Relaxed structures from a DFT study of H on P's site in free-standing monolayer phosphorene

They can include metastable forms and reference structures, such as a clean host or a free molecule. Learned potentials proposed many of the starting structures, and made any amorphous part.

A slab (HP143, charge +2), relaxed in r2SCAN+rVV10:
144
Lattice="19.7268 0 0 0 27.5215 0 0 0 18" pbc="T T F"
P 16.324 26.867 7.522
P 18.189 2.697 7.686
P 14.663 25.435 7.691
P 18.073 25.535 7.694
P 13.108 27.003 7.717
P 11.573 2.718 7.828
P 14.882 2.718 7.761
P 11.423 25.589 7.828
P 8.278 2.719 7.938
P 9.923 4.181 7.906
P 13.227 4.179 7.859
P 16.55 4.151 7.895
P 8.269 7.301 7.94
P 11.561 7.288 7.933
P 14.854 7.276 7.935
P 13.211 8.743 7.942
P 16.489 8.747 7.949
P 6.622 8.766 7.948
P 9.919 8.758 7.94
P 16.431 17.935 7.95
P 11.439 21.017 7.926
P 14.757 21.017 7.901
P 18.08 21.06 7.926
P 9.809 22.505 7.921
P 13.093 22.466 7.876
P 16.403 22.489 7.879
P 19.714 22.545 7.945
P 8.132 25.656 7.932
P 9.813 27.087 7.864
P 19.438 27.26 7.866
P 0.103 4.143 7.994
P 3.348 4.132 8.036
P 6.63 4.179 7.975
P 1.682 7.268 7.982
P 4.979 7.297 7.959
P 18.128 7.274 7.961
P 0.043 8.741 7.97
P 3.317 8.745 7.975
P 1.66 11.876 7.968
P 4.945 11.878 7.967
P 8.237 11.885 7.96
P 11.527 11.888 7.953
P 14.814 11.886 7.953
P 18.102 11.88 7.959
P 0.018 13.347 7.967
P 3.3 13.345 7.971
P 6.587 13.345 7.969
P 9.879 13.35 7.963
P 13.169 13.353 7.958
P 16.458 13.35 7.96
P 1.637 16.473 7.976
P 4.915 16.475 7.981
P 8.195 16.476 7.976
P 11.487 16.474 7.965
P 14.785 16.471 7.957
P 18.079 16.471 7.962
P 3.274 17.944 7.981
P 6.552 17.943 7.978
P 9.839 17.936 7.97
P 13.135 17.933 7.954
P 19.72 17.94 7.964
P 1.627 21.082 7.972
P 4.862 21.117 7.992
P 8.144 21.07 7.96
P 3.226 22.594 7.988
P 6.517 22.559 7.977
P 6.525 27.164 8.01
P 5.011 2.695 8.068
P 4.798 25.781 8.058
P 1.483 25.957 8.206
P 3.208 27.321 8.219
P 1.712 2.662 8.254
P 18.393 1.221 9.393
P 16.47 0.179 9.578
P 13.245 0.335 9.803
P 14.938 1.754 9.783
P 14.731 24.805 9.847
P 9.957 0.397 9.949
P 11.631 1.825 9.893
P 16.387 23.365 9.944
P 11.47 24.81 9.941
P 18.004 24.86 9.855
P 8.346 1.885 10.029
P 13.218 4.947 9.974
P 16.508 4.926 10.013
P 9.933 4.987 10.007
P 11.589 6.432 10.013
P 14.865 6.4 10.013
P 8.303 6.472 10.031
P 6.613 9.583 10.044
P 9.903 9.579 10.035
P 13.19 9.575 10.036
P 16.468 9.577 10.043
P 8.258 11.045 10.048
P 11.546 11.042 10.04
P 14.826 11.045 10.041
P 18.109 11.045 10.05
P 13.127 18.775 10.04
P 16.419 18.78 10.034
P 11.474 20.234 10.032
P 14.77 20.243 10.012
P 18.058 20.252 10.026
P 13.101 23.334 9.951
P 9.819 23.359 10.003
P 19.64 23.397 10.026
P 8.185 24.837 10.027
P 6.689 0.439 10.105
P 0.019 4.969 10.077
P 3.371 5.033 10.094
P 6.648 5.026 10.06
P 1.677 6.443 10.079
P 18.109 6.442 10.053
P 5.006 6.5 10.058
P 0.026 9.577 10.059
P 3.316 9.578 10.063
P 1.669 11.045 10.061
P 4.962 11.043 10.057
P 0 14.174 10.059
P 3.287 14.17 10.065
P 6.576 14.17 10.063
P 9.866 14.176 10.056
P 13.156 14.18 10.051
P 16.442 14.178 10.052
P 1.644 15.64 10.067
P 4.93 15.636 10.07
P 8.217 15.637 10.065
P 11.508 15.643 10.056
P 14.798 15.646 10.051
P 18.085 15.645 10.056
P 3.259 18.779 10.072
P 6.535 18.788 10.066
P 9.825 18.775 10.058
P 19.701 18.781 10.051
P 1.616 20.249 10.062
P 8.183 20.246 10.054
P 4.891 20.256 10.075
P 3.195 23.441 10.082
P 6.515 23.398 10.065
P 4.87 24.873 10.112
P 5.104 1.95 10.188
P 1.527 24.9 10.183
P 3.409 0.568 10.325
P 1.895 2.154 10.45
H 0.814 1.235 10.478

A slab (HP143, charge +2), relaxed in r2SCAN+rVV10:
144
Lattice="19.7268 0 0 0 27.5215 0 0 0 18" pbc="T T F"
P 18.22 2.754 7.638
P 0.011 13.329 7.74
P 3.302 13.323 7.743
P 6.586 13.321 7.743
P 9.867 13.328 7.74
P 13.153 13.332 7.734
P 16.445 13.332 7.734
P 1.644 16.48 7.689
P 4.933 16.474 7.697
P 8.219 16.473 7.707
P 11.503 16.473 7.708
P 14.79 16.474 7.703
P 18.08 16.478 7.693
P -0.002 17.943 7.712
P 3.29 17.943 7.709
P 6.575 17.947 7.713
P 9.86 17.949 7.72
P 13.146 17.947 7.717
P 16.434 17.946 7.711
P 19.689 26.912 7.673
P 0.016 8.724 7.838
P 13.159 8.718 7.84
P 16.451 8.738 7.834
P 1.655 11.861 7.765
P 4.943 11.853 7.776
P 8.23 11.85 7.777
P 11.513 11.857 7.768
P 14.8 11.864 7.769
P 18.091 11.865 7.768
P 1.632 21.139 7.778
P 4.913 21.111 7.789
P 8.198 21.077 7.787
P 11.498 21.076 7.792
P 14.787 21.086 7.79
P 18.08 21.125 7.778
P 9.847 22.542 7.83
P 6.567 22.565 7.844
P 13.138 22.55 7.841
P 16.44 27.046 7.83
P 1.666 2.743 7.903
P 4.971 2.701 7.887
P 8.257 2.689 7.932
P 3.335 4.181 7.883
P 6.62 4.17 7.905
P 0.078 4.281 7.866
P 11.525 7.239 7.917
P 1.67 7.267 7.875
P 4.954 7.263 7.881
P 8.24 7.251 7.897
P 14.819 7.26 7.927
P 18.084 7.262 7.918
P 3.312 8.734 7.853
P 6.601 8.727 7.86
P 9.887 8.716 7.861
P 3.279 22.586 7.894
P 16.423 22.565 7.878
P 19.715 22.588 7.913
P 18.069 25.543 7.915
P 1.621 25.606 7.949
P 4.914 25.629 7.912
P 8.198 25.63 7.889
P 11.47 25.6 7.873
P 14.769 25.598 7.891
P 3.253 27.085 7.888
P 6.555 27.102 7.907
P 9.846 27.097 7.902
P 13.12 27.063 7.941
P 11.562 2.685 8.026
P 9.914 4.151 7.973
P 14.744 2.584 8.107
P 13.199 4.173 8.063
P 16.53 3.722 8.662
H 0.652 0.912 9.7
P 17.746 2.226 9.766
P 0.004 14.195 9.815
P 3.291 14.193 9.819
P 6.58 14.188 9.819
P 9.866 14.186 9.818
P 13.153 14.188 9.812
P 16.442 14.191 9.809
P 1.649 15.656 9.781
P 4.937 15.655 9.791
P 8.222 15.656 9.801
P 11.508 15.656 9.802
P 14.796 15.657 9.796
P 18.085 15.657 9.784
P 3.279 18.746 9.811
P 6.564 18.737 9.818
P 9.854 18.734 9.826
P 13.145 18.731 9.823
P 16.436 18.738 9.813
P 19.722 18.75 9.812
P 1.638 20.204 9.841
P 18.076 20.202 9.843
P 16.496 0.383 9.908
P 0.012 9.616 9.904
P 3.301 9.61 9.922
P 6.592 9.605 9.929
P 9.88 9.606 9.925
P 13.165 9.616 9.903
P 16.45 9.625 9.899
P 1.657 11.078 9.871
P 4.947 11.075 9.886
P 8.235 11.076 9.888
P 11.519 11.081 9.878
P 14.803 11.088 9.877
P 18.098 11.085 9.873
P 4.923 20.208 9.854
P 8.209 20.205 9.857
P 11.5 20.203 9.861
P 14.788 20.201 9.856
P 9.838 23.299 9.944
P 3.266 0.433 9.984
P 6.56 0.392 10.002
P 9.827 0.361 10.013
P 1.637 1.909 9.997
P 4.933 1.873 9.974
P 8.212 1.858 10.017
P 0.007 5.022 9.999
P 3.32 4.988 9.976
P 6.597 4.991 9.998
P 1.681 6.464 9.98
P 4.956 6.465 9.988
P 8.233 6.47 10.007
P 11.51 6.49 10.043
P 18.156 6.58 10.048
P 3.287 23.329 10.01
P 6.565 23.323 9.962
P 13.131 23.314 9.957
P 16.412 23.296 9.998
P 19.712 23.313 10.039
P 4.929 24.806 10.006
P 8.21 24.789 9.975
P 11.476 24.771 9.961
P 14.779 24.786 9.986
P 18.06 24.757 10.037
P 13.058 0.227 10.076
P 11.497 1.796 10.099
P 9.88 4.999 10.055
P 13.183 5.045 10.135
P 14.774 6.592 10.06
P 1.626 24.77 10.053
P 14.712 1.657 10.156
P 16.453 5.249 10.362

A slab (HP143, charge +2, net moment 2 μB), relaxed in r2SCAN+rVV10:
144
Lattice="19.7268 0 0 0 27.5215 0 0 0 18" pbc="T T F"
P 18.233 2.749 7.646
P 19.675 27.016 7.644
P 1.652 11.858 7.7
P 4.94 11.856 7.708
P 8.23 11.859 7.709
P 11.517 11.862 7.703
P 14.803 11.866 7.707
P 18.092 11.865 7.706
P 0.01 13.334 7.671
P 3.297 13.328 7.675
P 6.583 13.321 7.68
P 9.871 13.327 7.678
P 13.158 13.336 7.672
P 16.448 13.336 7.669
P 1.641 16.471 7.651
P 4.926 16.472 7.655
P 8.216 16.476 7.657
P 11.505 16.473 7.655
P 14.794 16.471 7.654
P 18.082 16.472 7.651
P -0.002 17.943 7.658
P 3.284 17.942 7.659
P 6.569 17.938 7.664
P 9.86 17.94 7.664
P 13.149 17.943 7.661
P 16.437 17.943 7.657
P 1.632 21.088 7.688
P 4.908 21.084 7.705
P 8.196 21.07 7.699
P 11.497 21.068 7.701
P 14.785 21.063 7.699
P 18.076 21.085 7.686
P 6.556 22.54 7.724
P 9.845 22.527 7.722
P 13.143 22.535 7.726
P 16.423 22.542 7.738
P 3.271 22.56 7.739
P 19.716 22.557 7.744
P 18.059 25.587 7.733
P 16.434 27.093 7.743
P 0.015 8.713 7.791
P 3.309 8.726 7.804
P 6.602 8.718 7.811
P 9.89 8.708 7.817
P 13.165 8.713 7.8
P 16.454 8.731 7.793
P 11.47 25.625 7.774
P 14.773 25.637 7.774
P 1.621 25.655 7.78
P 4.897 25.686 7.789
P 8.195 25.662 7.787
P 6.558 27.133 7.829
P 9.847 27.117 7.826
P 3.245 27.151 7.818
P 1.67 2.748 7.933
P 4.971 2.719 7.894
P 8.257 2.717 7.922
P 3.334 4.192 7.902
P 6.616 4.184 7.915
P 0.082 4.283 7.88
P 8.243 7.25 7.873
P 11.53 7.238 7.892
P 1.669 7.254 7.854
P 4.955 7.259 7.857
P 14.823 7.254 7.901
P 18.084 7.252 7.898
P 13.116 27.09 7.859
P 11.565 2.709 8.003
P 9.915 4.168 7.972
P 14.748 2.606 8.086
P 13.203 4.192 8.053
P 16.537 3.735 8.654
H 0.667 0.947 9.743
P 16.444 14.185 9.749
P 4.931 15.645 9.747
P 8.221 15.644 9.748
P 11.511 15.65 9.748
P 1.646 15.651 9.744
P 14.799 15.653 9.747
P 18.087 15.652 9.743
P 16.493 0.371 9.845
P 17.734 2.224 9.761
P 0.013 9.624 9.85
P 1.656 11.088 9.812
P 4.944 11.083 9.821
P 8.235 11.083 9.821
P 11.523 11.09 9.816
P 14.807 11.1 9.819
P 18.1 11.096 9.817
P 0.003 14.183 9.752
P 3.288 14.18 9.756
P 6.577 14.184 9.758
P 9.868 14.185 9.757
P 13.156 14.184 9.753
P 13.145 18.743 9.761
P 16.437 18.749 9.754
P 3.275 18.753 9.757
P 6.561 18.751 9.762
P 9.855 18.752 9.762
P 19.72 18.755 9.755
P 1.634 20.223 9.766
P 4.918 20.217 9.78
P 8.206 20.211 9.778
P 11.502 20.213 9.78
P 14.788 20.213 9.777
P 18.077 20.221 9.765
P 3.264 23.342 9.848
P 6.546 23.338 9.83
P 9.835 23.307 9.83
P 13.139 23.32 9.834
P 16.427 23.309 9.847
P 18.065 24.789 9.846
P 3.277 0.42 9.933
P 6.568 0.38 9.941
P 9.834 0.354 9.949
P 3.299 9.619 9.866
P 6.591 9.621 9.872
P 9.882 9.623 9.872
P 13.169 9.629 9.856
P 16.452 9.637 9.85
P 19.711 23.332 9.852
P 1.613 24.811 9.872
P 4.908 24.809 9.862
P 8.202 24.784 9.86
P 11.479 24.768 9.851
P 14.789 24.788 9.854
P 13.061 0.213 10.007
P 8.217 1.838 9.991
P 1.673 1.922 10.029
P 4.944 1.856 9.971
P 0.007 5.042 10.006
P 3.324 5.015 9.991
P 6.597 5.021 10.005
P 1.68 6.49 9.971
P 4.958 6.494 9.974
P 8.238 6.489 9.992
P 11.516 6.509 10.025
P 14.778 6.61 10.044
P 18.152 6.598 10.039
P 14.713 1.644 10.119
P 11.504 1.781 10.061
P 9.884 5.023 10.052
P 13.187 5.063 10.126
P 16.454 5.262 10.356

A slab (HP143), relaxed in r2SCAN+rVV10:
144
Lattice="19.7268 0 0 0 27.5215 0 0 0 18" pbc="T T F"
P 16.319 26.87 7.543
P 18.185 2.695 7.69
P 14.662 25.432 7.716
P 18.068 25.536 7.716
P 13.109 27.004 7.731
P 11.569 2.718 7.822
P 14.876 2.719 7.759
P 11.427 25.582 7.843
P 8.275 2.723 7.928
P 9.92 4.19 7.902
P 13.22 4.187 7.852
P 16.548 4.154 7.894
P 13.092 22.459 7.917
P 16.403 22.485 7.927
P 8.139 25.643 7.937
P 9.816 27.084 7.866
P 19.435 27.258 7.871
P 0.102 4.141 7.997
P 3.344 4.137 8.042
P 6.629 4.192 7.975
P 1.681 7.277 8.022
P 4.978 7.308 7.993
P 8.269 7.313 7.971
P 11.56 7.302 7.963
P 14.853 7.288 7.969
P 18.127 7.285 8.001
P 0.042 8.752 8.028
P 3.314 8.758 8.031
P 6.621 8.783 8
P 9.917 8.777 7.992
P 13.211 8.76 7.997
P 16.488 8.761 8.006
P 8.237 11.887 8.043
P 11.527 11.889 8.037
P 14.814 11.888 8.04
P 18.101 11.883 8.048
P 13.169 13.359 8.049
P 11.488 16.465 8.049
P 14.785 16.464 8.043
P 18.079 16.466 8.049
P 9.839 17.932 8.043
P 13.135 17.93 8.03
P 16.431 17.931 8.03
P 19.72 17.936 8.045
P 11.439 21.003 7.974
P 14.759 21.009 7.956
P 1.626 21.077 8.024
P 4.862 21.108 8.043
P 8.144 21.057 8.008
P 18.081 21.056 7.981
P 9.809 22.497 7.955
P 19.715 22.542 7.992
P 3.226 22.589 8.028
P 6.518 22.553 8.012
P 6.529 27.154 7.998
P 5.013 2.699 8.057
P 1.659 11.879 8.056
P 4.945 11.88 8.051
P 3.3 13.35 8.063
P 0.017 13.351 8.061
P 6.587 13.351 8.058
P 9.879 13.357 8.051
P 16.458 13.354 8.054
P 1.637 16.469 8.063
P 4.915 16.468 8.065
P 8.194 16.468 8.058
P 3.275 17.941 8.06
P 6.552 17.941 8.053
P 4.805 25.759 8.056
P 1.713 2.659 8.249
P 1.481 25.953 8.205
P 3.218 27.309 8.198
P 18.394 1.225 9.397
P 16.464 0.189 9.595
P 13.241 0.343 9.81
P 14.932 1.771 9.78
P 9.953 0.398 9.944
P 11.624 1.836 9.884
P 14.725 24.813 9.874
P 18.003 24.871 9.879
P 8.341 1.889 10.014
P 13.214 4.932 9.971
P 16.505 4.909 10.015
P 9.932 4.974 10.007
P 11.587 6.423 10.029
P 14.861 6.387 10.032
P 8.305 6.465 10.049
P 13.099 23.336 9.98
P 9.82 23.363 10.026
P 16.387 23.376 9.981
P 8.188 24.848 10.036
P 11.471 24.82 9.959
P 6.689 0.434 10.088
P 0.016 4.951 10.081
P 3.374 5.019 10.103
P 6.65 5.014 10.064
P 1.674 6.427 10.104
P 18.106 6.426 10.079
P 5.007 6.491 10.078
P 0.026 9.565 10.122
P 3.317 9.566 10.125
P 6.612 9.569 10.103
P 9.902 9.567 10.095
P 13.188 9.562 10.097
P 16.467 9.564 10.105
P 1.669 11.036 10.138
P 4.962 11.036 10.131
P 8.256 11.038 10.121
P 11.545 11.035 10.114
P 14.825 11.037 10.118
P 18.108 11.035 10.128
P 9.866 14.176 10.143
P 13.155 14.18 10.14
P 16.442 14.179 10.143
P 8.216 15.643 10.148
P 11.507 15.649 10.14
P 18.084 15.649 10.142
P 14.797 15.651 10.136
P 3.26 18.789 10.141
P 6.537 18.796 10.132
P 9.825 18.779 10.122
P 13.126 18.781 10.107
P 16.419 18.788 10.105
P 19.701 18.792 10.123
P 11.473 20.245 10.085
P 1.617 20.261 10.118
P 4.893 20.269 10.13
P 8.185 20.258 10.108
P 14.769 20.254 10.069
P 18.058 20.262 10.084
P 6.52 23.402 10.089
P 19.642 23.414 10.061
P 3.196 23.457 10.109
P 4.877 24.887 10.119
P 5.105 1.948 10.171
P 0.001 14.175 10.15
P 3.288 14.172 10.153
P 6.576 14.169 10.15
P 1.644 15.644 10.153
P 4.932 15.642 10.154
P 1.529 24.921 10.191
P 3.418 0.553 10.301
P 1.898 2.13 10.439
H 0.823 1.203 10.457

A slab (HP143), relaxed in r2SCAN+rVV10:
144
Lattice="19.7268 0 0 0 27.5215 0 0 0 18" pbc="T T F"
P 0 26.89 7.734
P 1.712 25.499 7.772
P 18.015 25.499 7.772
P 1.663 21.013 7.935
P 18.064 21.013 7.935
P 0 22.466 7.903
P 3.213 27.12 7.915
P 16.514 27.12 7.916
P 1.57 2.783 8.042
P 18.157 2.783 8.042
P 0 4.327 7.959
P 0 8.777 8.049
P 1.647 11.873 8.03
P 4.939 11.87 8.039
P 8.223 11.863 8.044
P 11.505 11.863 8.045
P 14.789 11.87 8.039
P 18.081 11.873 8.03
P 0 13.341 8.015
P 3.295 13.34 8.02
P 6.583 13.338 8.027
P 9.864 13.334 8.031
P 13.144 13.338 8.027
P 16.433 13.34 8.02
P 1.649 16.453 7.988
P 4.941 16.456 7.998
P 8.225 16.461 8.005
P 11.503 16.461 8.006
P 14.787 16.456 7.998
P 18.079 16.453 7.988
P 0 17.919 7.974
P 3.295 17.923 7.981
P 6.582 17.929 7.995
P 9.864 17.935 7.997
P 13.146 17.929 7.995
P 16.433 17.922 7.981
P 4.957 21.039 7.974
P 14.771 21.039 7.974
P 8.225 21.079 7.997
P 11.502 21.079 7.997
P 3.305 22.491 7.95
P 6.575 22.54 7.986
P 13.152 22.54 7.986
P 16.423 22.491 7.951
P 9.864 22.554 8.009
P 4.916 25.709 8.006
P 14.812 25.708 8.006
P 4.89 2.683 8.108
P 14.838 2.683 8.108
P 6.561 4.134 8.144
P 13.167 4.134 8.144
P 3.286 4.187 8.089
P 16.441 4.187 8.089
P 1.657 7.317 8.061
P 4.934 7.28 8.085
P 8.22 7.254 8.108
P 11.507 7.254 8.108
P 14.793 7.281 8.085
P 18.071 7.317 8.061
P 6.589 8.736 8.08
P 9.864 8.721 8.09
P 13.139 8.736 8.08
P 3.309 8.774 8.056
P 16.419 8.774 8.057
P 8.215 25.712 8.063
P 11.513 25.712 8.063
P 6.556 27.174 8.092
P 9.864 27.179 8.126
P 13.172 27.174 8.092
P 8.205 2.664 8.174
P 11.523 2.664 8.174
P 9.864 4.124 8.163
H -0.001 27.218 9.115
P 1.629 24.8 9.895
P 18.099 24.8 9.895
P 3.004 0.403 10.02
P 16.724 0.403 10.02
P 1.644 20.227 10.037
P 18.084 20.227 10.037
P 0 23.324 9.965
P 3.272 23.334 10.033
P 16.455 23.333 10.033
P 1.412 2.028 10.104
P 18.315 2.029 10.105
P 0.001 5.06 10.081
P 0 9.604 10.135
P 3.292 9.604 10.142
P 16.435 9.604 10.142
P 1.646 11.072 10.127
P 4.939 11.069 10.137
P 8.223 11.058 10.142
P 11.505 11.058 10.142
P 14.788 11.069 10.137
P 18.081 11.072 10.127
P 0 14.181 10.097
P 3.29 14.181 10.102
P 6.579 14.18 10.109
P 9.864 14.178 10.113
P 13.149 14.18 10.109
P 16.438 14.181 10.102
P 1.645 15.65 10.085
P 4.934 15.649 10.094
P 8.222 15.65 10.1
P 11.505 15.65 10.1
P 14.793 15.649 10.094
P 18.082 15.65 10.085
P 0 18.757 10.055
P 3.29 18.761 10.064
P 6.582 18.761 10.081
P 9.864 18.773 10.082
P 13.146 18.761 10.081
P 16.438 18.761 10.064
P 4.936 20.229 10.067
P 8.218 20.24 10.082
P 11.509 20.24 10.082
P 14.792 20.228 10.067
P 6.553 23.368 10.076
P 9.864 23.365 10.102
P 13.175 23.368 10.076
P 4.895 24.826 10.074
P 8.207 24.828 10.123
P 11.521 24.828 10.123
P 14.833 24.826 10.074
P 6.479 0.384 10.206
P 9.864 0.396 10.247
P 13.249 0.384 10.206
P 4.758 1.824 10.175
P 14.97 1.824 10.175
P 3.27 5.015 10.181
P 6.554 4.989 10.219
P 9.864 4.98 10.235
P 13.174 4.989 10.219
P 16.457 5.015 10.181
P 8.213 6.448 10.206
P 11.515 6.449 10.206
P 1.649 6.512 10.154
P 4.922 6.475 10.182
P 14.806 6.475 10.182
P 18.078 6.512 10.154
P 6.577 9.592 10.158
P 9.864 9.586 10.164
P 13.151 9.591 10.158
P 8.171 1.859 10.266
P 11.557 1.859 10.266

A slab (HP143, charge +1, net moment 1 μB), relaxed in r2SCAN+rVV10:
144
Lattice="19.7268 0 0 0 27.5215 0 0 0 18" pbc="T T F"
P 16.323 26.878 7.52
P 18.188 2.698 7.696
P 14.663 25.441 7.681
P 18.072 25.543 7.683
P 13.109 27.011 7.711
P 11.572 2.721 7.826
P 14.88 2.722 7.764
P 11.425 25.593 7.81
P 9.815 27.091 7.847
P 8.276 2.723 7.931
P 9.922 4.187 7.906
P 13.225 4.185 7.862
P 16.551 4.154 7.907
P 13.136 17.929 7.943
P 16.431 17.931 7.943
P 11.44 21.014 7.902
P 14.759 21.016 7.883
P 8.143 21.068 7.935
P 18.08 21.061 7.909
P 9.809 22.505 7.895
P 13.093 22.466 7.855
P 16.403 22.492 7.864
P 19.714 22.548 7.931
P 8.135 25.655 7.91
P 19.436 27.265 7.858
P 0.103 4.144 8.006
P 3.344 4.134 8.042
P 6.629 4.186 7.977
P 1.68 7.269 8.007
P 4.978 7.3 7.976
P 8.269 7.304 7.954
P 11.562 7.292 7.95
P 14.855 7.278 7.958
P 18.127 7.275 7.989
P 0.041 8.743 8
P 3.314 8.748 8
P 13.212 8.747 7.969
P 16.489 8.75 7.981
P 6.621 8.771 7.967
P 9.919 8.763 7.961
P 1.658 11.871 7.993
P 4.944 11.873 7.987
P 8.237 11.879 7.978
P 11.528 11.882 7.975
P 14.815 11.879 7.979
P 18.101 11.874 7.987
P 0.016 13.342 7.987
P 3.299 13.341 7.986
P 6.587 13.341 7.981
P 9.88 13.346 7.975
P 13.17 13.348 7.975
P 16.458 13.345 7.981
P 1.636 16.468 7.974
P 4.914 16.469 7.975
P 8.194 16.469 7.968
P 11.488 16.466 7.96
P 14.786 16.464 7.956
P 18.079 16.465 7.963
P 3.273 17.94 7.97
P 6.551 17.939 7.963
P 9.839 17.931 7.955
P 19.719 17.936 7.957
P 1.626 21.084 7.954
P 4.861 21.117 7.97
P 3.225 22.596 7.969
P 6.516 22.56 7.952
P 4.8 25.777 8.036
P 6.527 27.165 7.988
P 5.011 2.698 8.062
P 1.482 25.96 8.187
P 3.212 27.321 8.198
P 1.711 2.661 8.261
P 18.396 1.216 9.397
P 16.467 0.178 9.581
P 13.243 0.334 9.798
P 14.935 1.757 9.781
P 14.727 24.803 9.834
P 18.003 24.86 9.842
P 9.955 0.393 9.934
P 11.627 1.825 9.886
P 13.099 23.329 9.928
P 16.386 23.365 9.928
P 11.47 24.809 9.92
P 8.344 1.881 10.017
P 13.215 4.939 9.98
P 16.506 4.918 10.026
P 9.931 4.981 10.01
P 11.587 6.428 10.025
P 14.862 6.394 10.031
P 8.303 6.469 10.041
P 6.536 18.791 10.046
P 9.825 18.777 10.037
P 13.126 18.777 10.023
P 16.418 18.783 10.021
P 19.701 18.785 10.039
P 11.473 20.238 10.008
P 14.769 20.247 9.993
P 1.617 20.253 10.043
P 8.183 20.25 10.029
P 18.058 20.256 10.009
P 6.518 23.394 10.038
P 9.819 23.355 9.976
P 19.641 23.399 10.011
P 8.186 24.835 10.001
P 6.69 0.431 10.085
P 0.018 4.96 10.09
P 3.374 5.027 10.101
P 6.649 5.021 10.064
P 1.677 6.436 10.098
P 18.108 6.435 10.076
P 5.007 6.497 10.07
P 0.027 9.577 10.087
P 3.317 9.578 10.087
P 6.612 9.583 10.063
P 9.902 9.579 10.056
P 13.188 9.574 10.062
P 16.468 9.576 10.073
P 1.67 11.047 10.086
P 4.962 11.046 10.077
P 8.257 11.048 10.066
P 11.545 11.044 10.062
P 14.825 11.047 10.069
P 18.109 11.047 10.079
P 0.001 14.18 10.073
P 3.288 14.177 10.074
P 6.576 14.176 10.068
P 9.866 14.182 10.062
P 13.155 14.186 10.061
P 16.442 14.184 10.066
P 1.644 15.648 10.068
P 4.931 15.644 10.067
P 8.216 15.645 10.06
P 11.507 15.651 10.054
P 14.797 15.654 10.053
P 18.085 15.653 10.059
P 3.259 18.783 10.056
P 4.892 20.26 10.053
P 3.196 23.442 10.062
P 4.874 24.873 10.088
P 5.106 1.943 10.177
P 1.528 24.903 10.162
P 3.413 0.554 10.307
H 0.818 1.226 10.48
P 1.903 2.141 10.453

A slab (HP143), relaxed in HSE06:
144
Lattice="19.7035 0 0 0 27.4992 0 0 0 18" pbc="T T F"
P 16.292 26.866 7.499
P 14.632 25.431 7.643
P 18.038 25.529 7.641
P 18.17 2.691 7.731
P 13.086 27.007 7.705
P 14.861 2.716 7.793
P 8.177 16.45 7.834
P 11.466 16.446 7.824
P 14.76 16.446 7.819
P 18.05 16.447 7.826
P 1.627 16.451 7.838
P 4.901 16.451 7.841
P 3.263 17.925 7.833
P 6.537 17.924 7.827
P 9.82 17.916 7.817
P 13.111 17.913 7.804
P 16.403 17.914 7.804
P 19.688 17.92 7.819
P 11.412 21.009 7.786
P 14.729 21.011 7.764
P 1.617 21.082 7.84
P 8.123 21.064 7.825
P 18.05 21.057 7.793
P 9.786 22.505 7.806
P 13.065 22.464 7.761
P 16.372 22.487 7.771
P 19.682 22.544 7.837
P 11.402 25.587 7.78
P 9.796 27.09 7.846
P 19.395 27.251 7.846
P 11.555 2.714 7.857
P 16.532 4.144 7.94
P 9.909 4.183 7.938
P 13.205 4.179 7.891
P 1.652 11.84 7.921
P 4.934 11.842 7.916
P 8.223 11.848 7.907
P 11.509 11.85 7.902
P 14.791 11.848 7.906
P 18.074 11.843 7.914
P 0.011 13.312 7.887
P 3.29 13.311 7.889
P 6.574 13.312 7.883
P 9.863 13.318 7.877
P 13.149 13.319 7.875
P 16.433 13.315 7.88
P 4.847 21.114 7.861
P 3.213 22.595 7.883
P 6.5 22.561 7.866
P 8.117 25.653 7.883
P 8.264 2.721 7.963
P 0.101 4.14 8.043
P 6.622 4.189 8.011
P 1.676 7.247 8.019
P 4.972 7.279 7.988
P 8.257 7.281 7.965
P 11.544 7.268 7.958
P 14.833 7.254 7.966
P 18.102 7.251 8.002
P 0.038 8.718 7.988
P 3.308 8.725 7.989
P 9.904 8.742 7.95
P 13.193 8.726 7.956
P 16.467 8.725 7.967
P 6.613 8.751 7.956
P 4.785 25.776 8.014
P 6.511 27.163 7.987
P 5.004 2.702 8.089
P 3.343 4.144 8.073
P 1.473 25.954 8.159
P 3.2 27.319 8.201
P 1.717 2.67 8.291
P 18.379 1.176 9.392
P 16.438 0.148 9.563
P 13.224 0.313 9.792
P 14.918 1.736 9.787
P 13.072 23.283 9.836
P 16.355 23.32 9.837
P 14.698 24.76 9.77
P 17.968 24.817 9.773
P 9.937 0.376 9.932
P 11.612 1.81 9.897
P 3.278 14.177 9.948
P 6.562 14.175 9.944
P 9.848 14.181 9.937
P 13.133 14.184 9.934
P 16.416 14.184 9.938
P 19.698 14.181 9.945
P 1.636 15.647 9.924
P 4.919 15.644 9.925
P 8.2 15.645 9.919
P 11.487 15.651 9.911
P 14.773 15.653 9.908
P 18.056 15.651 9.914
P 9.805 18.749 9.889
P 3.247 18.759 9.908
P 6.521 18.764 9.899
P 13.101 18.752 9.873
P 16.389 18.759 9.871
P 19.669 18.761 9.889
P 1.606 20.228 9.905
P 4.879 20.235 9.918
P 8.166 20.225 9.895
P 11.45 20.213 9.87
P 14.741 20.221 9.852
P 18.027 20.23 9.869
P 9.797 23.313 9.888
P 19.606 23.358 9.919
P 8.167 24.798 9.944
P 11.447 24.769 9.86
P 8.33 1.872 10.029
P 13.196 4.936 9.993
P 16.481 4.918 10.042
P 9.919 4.979 10.026
P 11.572 6.43 10.029
P 14.84 6.395 10.034
P 8.295 6.473 10.048
P 0.023 9.589 10.045
P 3.31 9.591 10.047
P 6.602 9.594 10.024
P 9.887 9.59 10.017
P 13.168 9.585 10.019
P 16.443 9.587 10.029
P 1.664 11.059 10.016
P 4.953 11.059 10.009
P 8.243 11.062 9.998
P 11.527 11.058 9.992
P 14.803 11.059 9.997
P 18.083 11.057 10.008
P 3.181 23.404 9.976
P 6.501 23.353 9.955
P 4.859 24.835 10.034
P 6.675 0.419 10.081
P 0.018 4.965 10.109
P 3.372 5.032 10.119
P 6.641 5.023 10.082
P 1.674 6.442 10.106
P 18.082 6.435 10.085
P 5.003 6.505 10.077
P 1.513 24.859 10.101
P 5.096 1.936 10.186
P 3.403 0.546 10.307
H 0.809 1.257 10.501
P 1.91 2.15 10.467
